Relaxed structures: amorphous SiO2/HfO2 with an oxide layer of 75% Ag and 25% Ge

Each slab has the added oxide between SiO2 below and HfO2 above. Learned potentials melted, quenched and relaxed it. DFT then relaxed only its middle, for up to 12 steps.

A slab (Ag6Ge2Hf24O103Si24), relaxed in r2SCAN:
159
Lattice="10.5 0 0 0 10.5 0 0 0 29" pbc="T T F"
O 4.008 6.889 5.419
O 1.86 5.415 5.545
O 0.987 2.714 5.557
O 1.375 8.033 5.602
O 0.278 0.039 5.749
O 5.607 4.732 5.789
O 6.736 7.254 5.803
Si 2.464 6.873 6.015
O 9.162 8.438 5.957
O 5.872 1.86 6.14
Si 5.41 6.345 6.113
Si 0.933 4.253 6.178
O 9.908 4.815 6.284
Si 0.179 8.973 6.255
Si 1.073 1.298 6.408
O 6.916 9.828 6.402
O 2.594 0.757 6.629
Si 6.163 3.413 6.606
O 7.766 3.491 6.625
Si 7.649 8.38 6.594
Si 6.219 0.589 7.137
Si 8.824 4.387 7.424
O 2.664 7.051 7.635
O 1.383 4.031 7.708
O 5.21 6.527 7.711
O 4.829 0.07 7.833
O 0.527 1.597 7.938
O 0.377 8.959 7.854
Si 3.307 0.58 8.084
O 5.564 3.476 8.107
O 8.032 5.595 8.104
O 7.292 1.156 8.249
O 7.77 8.082 8.205
Si 3.836 6.4 8.562
O 3.392 2.081 8.707
Si 0.557 3.048 8.686
O 9.531 3.603 8.664
O 3.46 4.846 8.685
Si 4.21 3.451 8.97
O 2.446 10.055 9.047
Si 7.946 6.811 9.145
Si 1.114 9.216 9.253
Si 7.036 0.305 9.786
O 9.386 6.779 9.828
O 4.158 7.37 9.815
O 5.972 9.521 9.927
O 1.281 7.801 10.029
O 6.71 6.931 10.175
O 0.32 10.221 10.228
O 0.968 3.257 10.275
O 4.636 3.453 10.521
Si 5.526 8.022 10.453
O 8.329 10.16 10.512
O 6.501 1.534 10.671
Si 0.065 7.1 10.855
Si 9.706 9.909 11.345
Si 5.697 2.683 11.451
O 0.597 5.706 11.487
Si 0.429 4.064 11.629
O 9.324 3.764 11.777
O 10.009 8.324 11.834
O 6.729 3.835 11.983
O 5.185 8.039 12.04
O 8.18 6.151 12.263
Si 8.091 4.518 12.476
O 9.894 0.371 12.603
O 4.961 2.08 12.71
Ag 1.641 0.445 12.876
O 1.112 3.603 13.017
O 2.637 7.647 13.114
O 3.771 9.979 13.133
Si 4.064 8.397 13.162
Ag 8.148 0.126 13.706
Ge 8.41 6.44 14.009
Ag 5.41 4.307 14.106
O 8.079 4.655 14.151
Hf 4.647 0.956 14.342
O 9.998 6.902 14.386
Hf 1.171 7.907 14.433
O 6.262 10.026 14.385
O 4.782 7.847 14.627
O 3.257 4.883 14.656
O 2.773 1.83 14.754
O 7.372 7.579 14.752
Hf 1.751 3.645 14.929
O 1.145 9.716 15.114
Si 6.2 8.607 15.187
O 5.642 2.282 15.448
O 1.953 6.94 15.891
O 3.968 10.328 15.933
O 0.32 4.581 16.101
Hf 3.972 6.125 16.131
Hf 2.036 0.547 16.301
O 1.035 2.3 16.516
O 5.527 4.978 16.555
O 6.251 8.847 16.762
Hf 6.12 3.05 17.179
O 2.813 4.853 17.289
O 8.095 3.133 17.425
Hf 0.889 5.981 17.487
O 3.907 7.75 17.471
O 10.392 7.729 17.623
Hf 10.053 3.167 17.728
Hf 4.888 10.041 17.747
O 0.513 0.143 17.767
O 6.098 1.067 17.939
O 3.068 0.567 18.116
O 10.147 4.877 18.625
Ge 0.225 9.103 18.585
O 5.102 3.463 18.917
Hf 3.381 4.435 19.201
O 1.962 6.206 19.224
Ag 7.826 0.869 19.269
Hf 3.314 7.707 19.344
Hf 1.632 1 19.528
O 10.318 2.133 19.498
O 2.36 2.771 19.513
Ag 7.377 4.198 19.508
O 1.759 9.164 19.517
Ag 7.246 8.619 19.566
O 4.776 9.266 19.67
O 4.53 6.073 19.823
O 9.541 9.519 19.771
O 3.319 0.744 21.406
O 8.569 0.748 21.395
O 3.319 4.243 21.407
O 8.573 4.249 21.392
O 3.315 7.751 21.407
O 8.569 7.758 21.392
O 0.601 0.748 21.598
O 5.847 0.746 21.6
O 0.601 4.246 21.594
O 5.847 4.249 21.593
O 0.598 7.75 21.599
O 5.845 7.748 21.594
Hf 4.734 2.496 21.887
Hf 9.986 2.496 21.877
Hf 4.732 5.997 21.887
Hf 9.988 5.998 21.876
Hf 4.73 9.497 21.89
Hf 9.984 9.5 21.88
Hf 2.07 0.745 22.992
Hf 7.324 0.746 22.983
Hf 2.07 4.243 22.99
Hf 7.323 4.249 22.977
Hf 2.068 7.747 22.993
Hf 7.322 7.749 22.979
O 8.617 2.499 23.348
O 8.62 6.001 23.345
O 0.922 2.498 23.414
O 3.367 2.493 23.363
O 6.178 2.501 23.408
O 0.925 5.995 23.408
O 3.368 5.996 23.363
O 6.179 5.999 23.407
O 0.923 9.498 23.413
O 3.366 9.496 23.368
O 6.177 9.495 23.412
O 8.618 9.5 23.355

A slab (Ag6Ge2Hf24O103Si24), relaxed in r2SCAN:
159
Lattice="10.5 0 0 0 10.5 0 0 0 29" pbc="T T F"
O 7.545 0.778 5.451
O 10.329 0.141 5.567
O 1.851 8.677 5.679
O 4.796 1.503 5.795
O 2.276 0.732 5.945
O 2.401 5.958 5.897
O 6.737 3.185 5.963
Si 8.825 0.057 6.18
Si 6.364 1.635 6.208
O 4.416 7.71 6.181
O 8.548 8.969 6.175
Si 2.773 7.508 6.333
Si 1.202 10.078 6.273
O 6.147 5.694 6.375
O 2.776 3.269 6.455
Si 3.366 1.736 6.562
O 0.393 4.509 6.911
Si 2.027 4.667 6.865
Si 6.69 4.343 7.076
O 9.346 6.672 7.116
Si 5.548 6.995 7.137
Si 8.456 7.984 7.441
O 8.212 4.478 7.619
O 6.854 7.806 7.649
O 8.913 0.657 7.712
Si 9.656 5.201 7.727
O 6.475 1.238 7.791
O 2.497 7.604 7.932
O 0.888 9.844 7.863
O 3.584 1.217 8.078
O 5.593 3.934 8.218
O 2.55 5.073 8.353
O 4.798 6.534 8.497
O 9.142 8.653 8.745
Si 7.773 1.135 8.774
Si 3.217 6.475 8.843
Si 0.05 9.358 9.165
O 10.115 5.268 9.274
O 4.813 9.706 9.286
Si 4.266 0.661 9.437
O 8.734 2.342 9.437
Si 5.034 3.437 9.685
O 0.947 2.524 9.752
O 5.341 1.862 9.92
O 3.43 3.469 9.941
O 10.229 0.188 9.963
O 7.423 0.323 10.148
Si 10.076 1.768 10.174
O 0.863 8.403 10.166
O 2.997 0.881 10.483
Si 2.387 2.376 10.519
O 2.969 6.51 10.463
O 5.67 4.364 10.855
Si 9.775 5.376 10.858
O 8.325 4.764 11.021
Ag 4.611 8.595 10.996
O 9.664 6.936 11.448
Si 7.006 0.782 11.685
Si 0.315 8.11 11.656
O 9.966 1.747 11.79
O 0.332 4.63 11.846
Ge 7.033 4.031 11.914
O 7.198 2.341 12.011
O 2.149 2.688 12.094
Si 2.798 6.596 12.088
O 5.607 0.181 12.177
O 10.357 9.445 12.399
O 1.47 7.414 12.506
O 8.159 0.125 12.697
Si 9.752 0.429 12.742
Si 1.517 3.997 12.776
O 2.669 5.148 12.823
O 3.994 7.436 12.775
Ag 6.437 8.763 12.949
Ag 5.494 6.117 13.3
Ag 8.364 6.71 13.406
O 7.013 4.748 13.486
Ag 4.323 0.509 13.935
O 10.484 0.926 14.071
O 1.117 3.517 14.288
O 7.321 8.04 14.816
Ge 1.085 1.878 14.975
Ag 4.606 8.268 15.125
O 2.559 0.978 15.25
O 6.289 10.47 15.425
Si 7.551 9.443 15.57
O 9.042 10.023 15.582
O 0.493 1.811 16.663
O 4.297 6.848 17.081
O 4.202 9.55 17.134
O 4.363 1.588 17.184
O 0.819 4.424 17.238
O 4.272 4.382 17.25
O 0.788 6.881 17.181
O 7.392 9.258 17.222
Hf 9.578 0.348 17.345
Hf 2.651 0.378 17.314
O 7.783 1.382 17.306
O 7.782 4.271 17.27
O 7.823 6.702 17.265
O 0.892 9.755 17.267
Hf 5.98 0.411 17.517
Hf 6.05 5.586 17.603
Hf 2.539 5.669 17.602
Hf 9.564 5.656 17.635
O 2.413 1.863 18.698
Hf 7.813 2.886 18.716
Hf 0.762 3.038 18.697
Hf 4.28 2.973 18.698
Hf 0.812 8.3 18.691
Hf 4.277 8.256 18.725
Hf 7.774 8.106 18.795
O 9.656 1.851 18.87
O 6.023 1.894 19.005
O 5.991 7.049 19.003
O 2.554 7.098 18.995
O 9.581 7.078 19.049
O 9.456 9.595 19.032
O 2.533 4.389 19.195
O 6.008 4.384 19.195
O 9.553 4.382 19.2
O 2.593 9.63 19.16
O 5.944 9.632 19.195
O 0.766 8.482 20.848
O 4.275 8.48 20.848
O 7.785 8.482 20.848
O 0.773 3.231 20.856
O 4.274 3.23 20.853
O 7.777 3.232 20.851
O 0.773 0.509 21.043
O 4.274 0.506 21.044
O 7.776 0.509 21.04
O 0.772 5.756 21.044
O 4.273 5.755 21.045
O 7.774 5.758 21.04
Hf 2.521 4.641 21.338
Hf 6.024 4.642 21.335
Hf 9.522 4.639 21.336
Hf 2.521 9.895 21.332
Hf 6.027 9.893 21.33
Hf 9.524 9.89 21.334
Hf 0.773 1.975 22.438
Hf 4.275 1.977 22.435
Hf 7.776 1.976 22.434
Hf 0.771 7.229 22.433
Hf 4.274 7.228 22.432
Hf 7.776 7.228 22.431
O 2.524 3.27 22.811
O 6.026 3.27 22.806
O 9.52 3.268 22.81
O 2.52 8.521 22.8
O 6.026 8.52 22.8
O 9.524 8.519 22.811
O 2.523 0.829 22.859
O 6.025 0.828 22.858
O 9.524 0.825 22.861
O 2.522 6.081 22.86
O 6.024 6.08 22.859
O 9.521 6.076 22.86

A slab (Ag6Ge2Hf24O103Si24), relaxed in r2SCAN:
159
Lattice="10.5 0 0 0 10.5 0 0 0 29" pbc="T T F"
O 3.939 5.173 5.502
O 6.318 6.711 5.479
O 1.421 1.264 5.733
O 8.316 8.392 5.658
O 9.181 1.003 5.799
O 1.202 4.577 5.797
O 3.978 0.631 5.934
O 0.269 9.429 5.934
O 8.992 4.563 5.996
O 10.44 6.802 6.005
O 5.67 9.144 5.966
O 6.534 1.057 6.158
Si 5.37 5.598 6.171
Si 6.825 8.054 6.24
Si 0.126 0.5 6.316
O 6.305 4.277 6.327
Si 2.709 4.539 6.39
Si 9.786 8.22 6.364
Si 10.389 5.257 6.478
Si 5.329 0.082 6.608
Si 2.78 1.459 6.602
O 3.137 3.019 6.687
Si 7.97 1.132 6.881
Si 7.769 4.099 6.986
O 8.038 2.604 7.516
O 4.993 6.322 7.571
O 2.613 5.385 7.774
O 0.086 0.824 7.929
O 7.034 8.044 7.869
O 9.595 8.329 7.979
O 8.042 10.459 7.992
O 2.591 0.856 8.103
O 10.423 5.112 8.113
O 5.168 0.045 8.231
O 7.86 4.992 8.335
Si 3.793 6.082 8.615
Si 8.206 8.943 8.558
Si 1.27 0.757 9.03
Si 9.235 4.966 9.205
O 3.235 7.501 9.274
O 1.384 9.709 9.527
O 4.255 4.884 9.624
Si 4.946 0.457 9.795
O 4.602 2.046 9.893
O 0.962 1.952 10.063
Si 2.647 8.821 10.102
O 8.182 8.914 10.127
O 3.797 9.937 10.338
O 9.727 4.074 10.395
Si 4.934 3.603 10.452
O 6.505 3.769 10.512
O 6.208 0.022 10.739
Si 0.389 3.057 11.122
Si 7.504 9.764 11.343
O 2.05 8.302 11.509
O 1.575 4.009 11.609
O 8.487 0.407 11.884
O 4.202 3.678 11.911
O 10.002 8.054 12.25
O 10.078 2.347 12.297
Ag 7.179 3.985 12.425
O 7.362 8.616 12.487
O 0.527 10.406 12.472
Si 0.897 8.813 12.585
Si 2.782 3.681 12.703
Si 9.729 0.838 12.845
Si 8.699 7.971 13.247
O 2.471 2.22 13.307
O 8.508 6.395 13.501
Ag 3.581 7.668 13.641
O 2.858 4.875 13.808
O 1.571 8.459 13.982
Ag 3.649 0.754 14.238
O 9.358 0.898 14.401
O 7.639 4.26 14.429
O 10.392 4.802 14.628
O 5.614 7.09 14.593
O 8.967 8.806 14.569
Si 8.858 5.327 14.687
Ag 0.983 1.948 14.982
Hf 4.694 5.189 15.203
O 4.744 9.819 15.399
Ag 1.39 9.741 15.628
Ag 7.714 2.652 15.697
Hf 1.639 4.775 15.697
Ge 5.829 8.421 15.693
O 3.723 3.546 15.764
O 3.21 6.331 15.842
O 8.488 5.966 16.133
Hf 8.971 10.107 16.16
O 7.234 8.877 16.61
O 0.093 0.542 16.863
O 7.77 1.011 16.925
O 1.243 3.211 16.882
O 5.511 5.217 16.971
O 0.479 5.824 17.081
O 5.027 8.16 17.274
O 9.807 8.357 17.324
O 5.115 1.422 17.364
Hf 4.032 10.167 17.406
Ge 9.285 6.643 17.537
O 2.609 0.995 17.727
Hf 3.582 2.878 17.733
O 2.516 8.697 17.659
O 2.902 4.865 17.789
Hf 3.563 6.761 17.907
O 7.518 3.276 18.547
O 7.658 6.656 18.483
Hf 6.705 1.442 18.646
Hf 0.789 1.57 18.627
Hf 1.137 4.742 18.833
Hf 6.425 4.875 18.753
Hf 0.851 8.348 18.78
Hf 6.586 8.479 18.772
O 4.958 9.935 19.144
O 7.575 10.114 19.061
O 2.23 2.988 19.244
O 10.214 3.204 19.197
O 5.004 3.319 19.164
O 10.119 6.586 19.206
O 2.111 6.715 19.228
O 5.075 6.618 19.262
O 0.17 10.173 19.285
O 0.929 1.389 20.868
O 6.179 1.39 20.87
O 0.929 4.898 20.866
O 6.18 4.895 20.869
O 0.931 8.396 20.867
O 6.18 8.396 20.869
O 3.652 1.399 21.063
O 8.901 1.4 21.063
O 3.652 4.898 21.064
O 8.901 4.899 21.062
O 3.652 8.398 21.062
O 8.903 8.397 21.063
Hf 4.766 3.149 21.356
Hf 10.015 3.15 21.352
Hf 4.767 6.65 21.353
Hf 10.018 6.648 21.351
Hf 4.768 10.148 21.352
Hf 10.018 10.149 21.351
Hf 2.181 1.395 22.452
Hf 7.432 1.396 22.454
Hf 2.181 4.897 22.452
Hf 7.432 4.897 22.454
Hf 2.181 8.397 22.452
Hf 7.433 8.397 22.453
O 0.889 3.15 22.822
O 6.139 3.147 22.827
O 0.888 6.65 22.824
O 6.139 6.651 22.826
O 0.888 10.148 22.824
O 6.139 10.149 22.825
O 3.329 3.147 22.88
O 8.58 3.149 22.879
O 3.329 6.647 22.877
O 8.581 6.646 22.878
O 3.329 10.148 22.876
O 8.58 10.147 22.876

A slab (Ag6Ge2Hf24O103Si24), relaxed in r2SCAN:
159
Lattice="10.5 0 0 0 10.5 0 0 0 29" pbc="T T F"
O 1.486 5.811 5.348
O 1.448 0.438 5.642
O 2.027 2.975 5.604
O 0.643 8.482 5.705
O 9.312 0.175 6.023
O 3.98 1.221 6.02
O 10.128 4.132 6.101
Si 1.259 4.335 6.062
O 6.756 0.891 6.185
Si 2.407 1.551 6.338
Si 1.515 7.2 6.258
O 5.111 9.277 6.266
Si 0.287 9.986 6.264
O 3.102 7.544 6.471
Si 5.26 0.381 6.59
Si 8.188 0.898 6.997
Si 4.492 8.036 7.149
O 8.543 2.497 7.324
O 7.865 5.227 7.278
O 5.612 6.841 7.345
Si 9.067 4.085 7.357
O 1.867 4.511 7.565
O 0.76 6.857 7.664
O 0.387 9.993 7.888
O 2.063 1.444 7.968
Si 6.961 6.324 8.143
O 5.217 0.581 8.191
O 8.077 10.421 8.342
Si 0.943 5.465 8.485
O 10.018 4.666 8.608
O 7.754 7.709 8.576
O 4.125 8.691 8.606
Si 0.948 0.635 8.889
O 10.296 1.685 9.302
Si 4.861 9.972 9.299
O 6.578 5.336 9.397
Si 7.754 9.153 9.351
O 1.497 5.854 9.917
O 6.252 9.421 9.92
O 8.385 3.306 10.143
Ag 4.12 2.994 10.171
O 1.574 10.49 10.192
O 4.086 0.289 10.467
Si 9.737 2.506 10.59
Si 7.26 4.42 10.566
O 8.765 8.976 10.59
O 0.449 3.442 11.123
O 6.04 3.55 11.236
Si 2.685 0.379 11.298
Si 1.948 5.936 11.46
O 7.894 5.428 11.611
O 2.76 4.504 11.665
O 2.646 7.363 11.694
O 9.486 1.469 11.787
O 2.464 1.907 11.809
O 0.312 8.598 12.142
Si 9.2 8.615 12.141
Si 1.712 3.307 12.15
O 7.008 1.423 12.507
O 2.603 9.854 12.485
O 0.794 5.878 12.597
Si 6.265 2.85 12.749
Si 1.844 8.431 12.695
O 8.502 7.375 12.884
Si 8.497 0.971 12.979
O 8.632 9.859 13.041
O 4.791 2.586 13.308
Ge 7.952 5.613 13.37
O 7.231 3.844 13.575
O 1.243 3.624 13.664
Ag 6.619 8.362 13.928
Si 0.575 5.1 14.037
O 9.447 5.022 14.149
O 1.97 8.024 14.194
O 8.86 1.493 14.434
O 4.495 0.249 14.627
Si 4.636 1.854 14.816
O 7.292 6.072 14.947
O 0.969 5.812 15.414
O 5.096 7.632 15.417
O 6.069 2.18 15.509
O 3.305 2.469 15.458
Hf 7.964 2.605 15.891
O 9.611 7.677 15.866
O 6.954 9.581 15.945
O 0.436 9.896 16.005
Ag 1.855 0.996 16.096
Ag 3.176 4.454 16.094
Hf 1.226 8.034 16.06
Hf 4.905 9.584 16.178
O 9.882 3.634 16.293
Hf 9.006 5.774 16.276
Hf 8.909 9.668 16.273
Hf 5.645 6.353 16.744
O 3.068 8.761 16.711
O 7.429 4.306 16.918
O 8.414 1.15 17.144
O 3.72 6.089 17.372
O 4.332 0.447 17.518
O 7.532 6.75 17.479
Ge 0.132 3.731 17.94
O 1.768 4.248 18.115
O 1.314 7.674 18.056
O 8.877 9.046 18.059
O 5.379 8.126 18.159
O 9.574 5.18 18.254
O 5.574 5.021 18.713
Hf 3.166 8.155 18.659
O 10.272 2.213 18.757
O 6.311 1.527 18.991
Hf 7.554 4.855 18.986
Hf 7.298 8.255 18.998
Ag 1.345 0.776 19.069
Hf 3.577 4.814 19.094
Hf 8.268 1.288 19.185
Hf 4.453 1.164 19.347
O 3.455 2.854 19.682
Ag 10.493 7.753 19.685
O 3.053 9.956 19.724
O 8.047 3.161 19.862
O 3.007 6.523 19.889
O 7.843 6.605 19.941
O 7.726 9.989 19.961
O 4.25 1.234 21.536
O 9.497 1.244 21.524
O 4.254 4.737 21.534
O 9.499 4.741 21.528
O 4.254 8.229 21.539
O 9.502 8.238 21.529
O 1.723 1.229 21.72
O 6.97 1.244 21.728
O 1.724 4.729 21.722
O 6.972 4.746 21.733
O 1.728 8.228 21.727
O 6.972 8.241 21.732
Hf 2.84 2.981 22.014
Hf 8.085 2.994 22.013
Hf 2.842 6.477 22.017
Hf 8.087 6.493 22.017
Hf 2.84 9.98 22.019
Hf 8.085 9.993 22.011
Hf 0.25 1.232 23.108
Hf 5.502 1.239 23.122
Hf 0.251 4.729 23.112
Hf 5.501 4.739 23.124
Hf 0.252 8.23 23.113
Hf 5.503 8.237 23.126
O 1.399 2.978 23.535
O 4.207 2.989 23.491
O 6.65 2.99 23.544
O 9.458 2.989 23.485
O 1.397 6.477 23.536
O 4.204 6.481 23.499
O 6.649 6.493 23.55
O 9.456 6.487 23.49
O 1.395 9.979 23.536
O 4.204 9.986 23.498
O 6.647 9.991 23.541
O 9.454 9.993 23.483

A slab (Ag6Ge2Hf24O103Si24), relaxed in r2SCAN:
159
Lattice="10.5 0 0 0 10.5 0 0 0 29" pbc="T T F"
O 1.109 0.936 5.439
O 3.78 10.468 5.36
O 9.047 0.356 5.649
O 6.567 9.819 5.619
O 8.426 7.992 5.777
Si 2.573 0.771 6.119
Si 8.095 9.594 6.151
Si 10.237 1.318 6.274
O 10.096 2.97 6.284
O 6.473 6.124 6.276
Si 5.128 10.182 6.284
O 3.135 2.263 6.458
O 8.878 5.301 6.523
Si 7.968 6.648 6.633
O 5.051 3.951 6.803
O 5.435 1.147 6.966
Si 9.962 4.317 7.246
O 4.681 8.892 7.169
Si 4.541 2.48 7.254
Si 5.628 5.337 7.426
O 0.673 5.413 7.525
O 2.347 10.496 7.555
O 10.433 0.871 7.828
O 8.275 9.634 7.763
O 2.32 7.533 7.944
O 4.578 6.407 8.034
O 7.896 7.128 8.202
Si 3.906 7.888 8.183
Si 0.96 6.769 8.419
O 10.276 7.886 8.407
O 6.603 4.826 8.625
Si 1.273 0.52 8.659
O 9.624 3.639 8.693
Si 8.754 8.41 8.715
O 4.354 2.448 8.86
O 1.84 1.889 9.334
O 4.109 8.297 9.702
Si 3.108 2.754 9.836
O 2.679 4.313 9.864
O 1.038 10.035 9.933
O 1.048 6.329 9.962
Si 6.915 5.078 10.21
O 8.491 8.94 10.202
Si 9.417 3.784 10.267
O 8.526 5.135 10.452
O 6.252 6.445 10.743
O 8.596 2.495 10.83
Si 1.535 5.029 10.761
O 0.328 3.964 11.012
O 4.155 10.477 10.961
Si 3.968 8.905 11.162
O 3.629 2.442 11.323
O 6.467 3.892 11.26
Si 1.174 9.679 11.528
O 6.14 1.399 11.634
Si 7.262 2.541 11.778
O 2.465 8.684 11.758
Si 8.78 9.009 11.797
Si 4.553 1.234 11.889
O 10.394 8.73 11.95
O 5.105 8.31 12.141
O 2.018 5.559 12.188
Si 6.296 7.208 12.169
O 7.784 7.868 12.409
O 1.314 0.429 12.538
O 8.484 10.373 12.585
O 7.798 2.465 13.324
O 4.09 1.058 13.413
O 6.075 6.245 13.437
O 2.264 3.478 13.72
Si 1.736 5.004 13.691
Hf 2.237 1.537 13.992
O 0.107 4.815 14.013
Ag 1.286 7.97 14.053
Hf 8.916 0.908 14.244
Ag 7.198 4.448 14.217
O 10.486 2.172 14.526
O 2.287 6.14 14.685
O 10.202 9.79 14.792
Ag 7.395 7.086 14.911
Ag 4.544 5.779 15.046
Si 10.328 3.693 15.147
O 2.454 0.793 15.789
O 8.854 3.878 15.838
O 3.622 3.736 15.936
O 8.063 0.679 15.984
O 8.984 7.53 16.145
Ge 10.189 8.837 16.218
O 0.802 3.893 16.433
Ag 5.801 3.723 16.537
Ge 2.453 3.917 17.126
Ag 3.195 7.342 17.073
O 1.124 8.523 17.145
O 5.071 5.9 17.295
Hf 3.322 0.653 17.544
O 4.945 1.792 17.516
O 4.283 9.409 17.645
O 9.995 2.06 17.772
O 9.383 9.369 17.801
Hf 8.436 0.742 17.941
Hf 9.086 3.979 17.888
O 10.098 5.786 17.861
Hf 8.573 7.17 18.135
O 2.34 2.519 18.241
O 2.401 5.168 18.341
O 7.576 2.639 18.424
O 7.647 5.36 18.489
O 6.813 7.814 18.69
O 1.812 0.217 18.954
O 6.889 0.191 19.036
Hf 5.663 5.846 19.083
Hf 0.63 9.137 19.209
Hf 5.431 9.199 19.241
Hf 0.721 1.96 19.334
Hf 5.772 2.094 19.266
Hf 0.917 5.919 19.363
O 1.822 7.627 19.544
O 10.268 3.889 19.662
O 4.995 3.955 19.692
O 9.842 0.441 19.778
O 4.47 0.531 19.812
O 4.583 7.419 19.839
O 9.735 7.503 19.753
O 0.567 2.2 21.423
O 5.82 2.201 21.429
O 0.57 5.696 21.421
O 5.819 5.702 21.429
O 0.569 9.198 21.423
O 5.822 9.197 21.427
O 3.294 2.203 21.625
O 8.54 2.201 21.616
O 3.292 5.704 21.623
O 8.542 5.704 21.616
O 3.292 9.205 21.625
O 8.544 9.201 21.617
Hf 4.408 0.453 21.916
Hf 9.657 0.453 21.905
Hf 4.408 3.955 21.914
Hf 9.656 3.952 21.903
Hf 4.406 7.455 21.915
Hf 9.658 7.452 21.904
Hf 1.821 2.202 23.009
Hf 7.074 2.2 23.011
Hf 1.82 5.7 23.009
Hf 7.075 5.702 23.01
Hf 1.819 9.201 23.01
Hf 7.076 9.199 23.011
O 0.528 0.452 23.378
O 2.968 0.453 23.44
O 5.782 0.451 23.386
O 8.223 0.451 23.432
O 0.527 3.953 23.377
O 2.968 3.953 23.437
O 5.78 3.955 23.386
O 8.221 3.952 23.429
O 0.526 7.452 23.378
O 2.966 7.452 23.438
O 5.78 7.457 23.385
O 8.223 7.45 23.434

A slab (Ag6Ge2Hf24O103Si24), relaxed in r2SCAN:
159
Lattice="10.5 0 0 0 10.5 0 0 0 29" pbc="T T F"
O 0.8 4.905 5.381
O 2.121 7.28 5.364
O 0.813 2.128 5.726
O 10.127 7.461 5.736
O 3.674 9.359 5.67
O 4.831 1.484 5.774
O 3.021 3.514 5.841
Si 0.868 6.426 5.948
O 6.137 9.443 6.005
Si 1.425 3.586 6.129
O 0.05 10.174 6.139
Si 4.831 10.38 6.248
Si 3.241 7.932 6.336
Si 4.372 2.923 6.53
O 5.405 4.219 6.514
O 4.287 6.705 6.521
Si 9.913 8.779 6.689
O 6.742 6.724 6.757
Si 0.687 0.964 6.876
O 8.355 8.876 6.919
Si 6.857 8.357 7.001
Si 5.452 5.758 7.128
O 2.126 0.716 7.618
O 1.055 6.288 7.567
O 1.073 3.748 7.704
O 4.603 10.493 7.841
O 2.691 8.242 7.854
O 10.264 1.556 8.1
O 4.023 2.496 8.073
O 0.096 8.623 8.151
Si 3.498 0.993 8.471
Si 1.317 7.613 8.457
O 6.269 8.581 8.487
O 5.309 5.519 8.734
Si 0.381 2.865 8.859
O 9.464 3.624 9.396
O 6.447 3.289 9.608
O 3.508 0.618 10.013
O 1.307 7.114 9.957
Si 6.485 9.129 9.979
O 1.411 2.59 10.096
Si 5.894 4.82 10.076
O 6.867 0.213 10.157
Si 8.016 3.56 10.173
O 7.465 5.085 10.633
O 7.762 8.345 10.652
O 5.002 8.923 10.66
Si 3.744 9.885 11.044
O 2.276 9.238 11.105
O 8.29 2.305 11.212
O 4.725 5.256 11.153
Si 1.429 7.898 11.355
Si 7.449 0.93 11.507
Si 2.083 2.909 11.589
O 2.206 4.528 11.636
O 10.401 8.367 11.758
O 3.635 2.444 11.874
Si 8.776 8.691 11.901
Si 3.378 5.551 12.088
O 2.477 6.948 12.185
O 8.462 10.305 12.188
O 6.191 1.446 12.398
O 4.055 10.483 12.504
Si 4.604 1.486 12.796
O 1.106 2.365 12.766
Ag 9.962 3.631 13.142
O 8.334 7.744 13.11
O 8.429 5.008 13.481
O 3.853 5.364 13.612
Si 7.828 6.437 13.956
O 6.171 6.621 14.024
Ag 2.035 0.949 14.307
O 4.451 1.837 14.342
O 5.957 4.181 14.748
Ag 0.815 5.425 14.721
Si 5.103 5.524 14.666
Ag 9.7 1.392 15.148
O 0.853 7.583 15.221
O 3.259 9.644 15.157
Ag 5.437 8.692 15.341
O 8.378 6.681 15.452
O 8.026 9.544 15.633
Ag 8.921 4.265 15.714
O 7.521 1.81 15.8
Hf 5.724 2.51 15.795
Ge 1.939 8.807 15.884
O 4.449 5.931 16.084
Hf 9.471 8.211 16.126
O 0.496 9.888 16.12
O 5.422 0.885 16.991
Hf 7.491 0.19 17.224
O 9.401 1.279 17.54
O 5.474 3.639 17.5
O 2.596 3.493 17.571
O 9.946 6.87 17.615
O 2.504 8.683 17.584
O 9.724 4.156 17.733
O 5.841 9.098 17.755
O 2.257 0.798 17.879
Hf 3.857 5.006 17.852
O 9.111 9.261 17.896
O 1.97 5.966 17.989
Hf 4.057 10.331 18.091
Hf 0.394 0.049 18.197
Ge 0.331 5.4 18.487
O 7.386 1.463 18.928
O 7.48 6.697 19.039
O 4.188 6.666 19.065
Hf 2.363 2.469 19.227
Hf 9.217 2.693 19.151
Hf 5.876 2.734 19.313
Hf 2.279 7.603 19.344
Hf 5.939 7.849 19.332
O 4.229 1.392 19.36
Hf 9.111 7.786 19.356
O 0.45 1.538 19.534
O 0.643 4.01 19.698
O 4.041 3.967 19.721
O 3.956 9.144 19.744
O 0.663 9.159 19.663
O 7.565 3.84 19.776
O 0.409 6.619 19.843
O 7.526 9.127 19.868
O 2.3 2.775 21.397
O 5.798 2.777 21.399
O 9.299 2.772 21.401
O 2.3 8.023 21.413
O 5.798 8.025 21.413
O 9.299 8.021 21.412
O 2.3 0.05 21.601
O 5.802 0.05 21.603
O 9.3 0.044 21.605
O 2.299 5.302 21.598
O 5.805 5.301 21.603
O 9.302 5.299 21.599
Hf 0.55 4.187 21.883
Hf 4.051 4.189 21.883
Hf 7.552 4.187 21.887
Hf 0.551 9.435 21.897
Hf 4.05 9.437 21.897
Hf 7.549 9.435 21.899
Hf 2.301 1.526 22.983
Hf 5.801 1.525 22.984
Hf 9.301 1.521 22.985
Hf 2.301 6.768 22.992
Hf 5.802 6.77 22.994
Hf 9.302 6.768 22.992
O 0.551 0.377 23.415
O 4.051 0.378 23.413
O 7.551 0.376 23.418
O 0.553 2.816 23.354
O 4.047 2.817 23.354
O 7.546 2.814 23.356
O 0.55 5.621 23.414
O 4.05 5.622 23.412
O 7.556 5.621 23.417
O 0.551 8.063 23.368
O 4.049 8.063 23.368
O 7.546 8.062 23.37
